Relaxed surfaces of LaSr2O3 (I4/mmm)

Miller indices refer to the conventional cell with roughly a = 3.6 Å, c = 15.4 Å. A slab's termination, or an adsorbate's site, needn't be the most stable one. Unless it was free, the lattice is the bulk crystal's, which may come from another functional.

A (001) slab (2 La, 6 O and 4 Sr atoms), relaxed in r2SCAN+rVV10:
12
Lattice="3.6281 0 0 0 3.6281 0 0 0 28.4907" pbc="T T F"
Sr 0 0 7.684
O 1.814 1.814 8.047
O 0 0 10.332
La 1.814 1.814 10.396
O 1.814 1.814 12.936
Sr 0 0 12.986
Sr 1.814 1.814 15.505
O 0 0 15.555
La 0 0 18.095
O 1.814 1.814 18.158
O 0 0 20.444
Sr 1.814 1.814 20.807

A (001) slab with Sr2O2 beyond the crystal's formula (1 La, 5 O and 4 Sr atoms), relaxed in r2SCAN+rVV10:
10
Lattice="3.6281 0 0 0 3.6281 0 0 0 25.9648" pbc="T T F"
Sr 1.814 1.814 7.716
O 0 0 7.951
Sr 0 0 10.358
O 1.814 1.814 10.497
O 0 0 12.982
La 1.814 1.814 12.982
O 1.814 1.814 15.468
Sr 0 0 15.606
O 0 0 18.014
Sr 1.814 1.814 18.249

A (001) slab with Sr4O2 beyond the crystal's formula (2 La, 8 O and 8 Sr atoms), relaxed in r2SCAN+rVV10:
18
Lattice="3.6281 0 0 0 7.2562 0 0 0 25.9648" pbc="T T F"
Sr 1.814 1.645 7.242
Sr 1.814 5.611 7.242
O 0 0 7.798
Sr 0 0 10.274
Sr 0 3.628 10.284
O 1.814 1.795 10.591
O 1.814 5.462 10.591
O 0 0 13.013
La 1.814 1.814 12.982
O 0 3.628 12.952
La 1.814 5.442 12.982
O 1.814 1.833 15.373
O 1.814 5.423 15.373
Sr 0 0 15.681
Sr 0 3.628 15.691
O 0 3.628 18.167
Sr 1.814 1.983 18.723
Sr 1.814 5.273 18.723

A (001) slab with LaSr2O beyond the crystal's formula (4 La, 10 O and 8 Sr atoms), relaxed in r2SCAN+rVV10:
22
Lattice="3.6281 0 0 0 7.2562 0 0 0 28.4907" pbc="T T F"
Sr 0 3.747 7.641
Sr 0 7.135 7.641
O 1.814 5.441 7.991
La 1.814 1.813 10.406
O 0 3.667 10.37
La 1.814 5.442 10.409
O 0 7.215 10.372
O 1.814 1.813 12.925
Sr 0 0.004 12.974
Sr 0 3.623 12.974
O 1.814 5.443 12.951
Sr 1.814 1.81 15.516
O 0 3.627 15.539
Sr 1.814 5.447 15.516
O 0 0.001 15.566
La 0 0.001 18.085
O 1.814 1.855 18.119
La 0 3.629 18.081
O 1.814 5.403 18.121
O 0 3.629 20.499
Sr 1.814 1.935 20.85
Sr 1.814 5.323 20.85
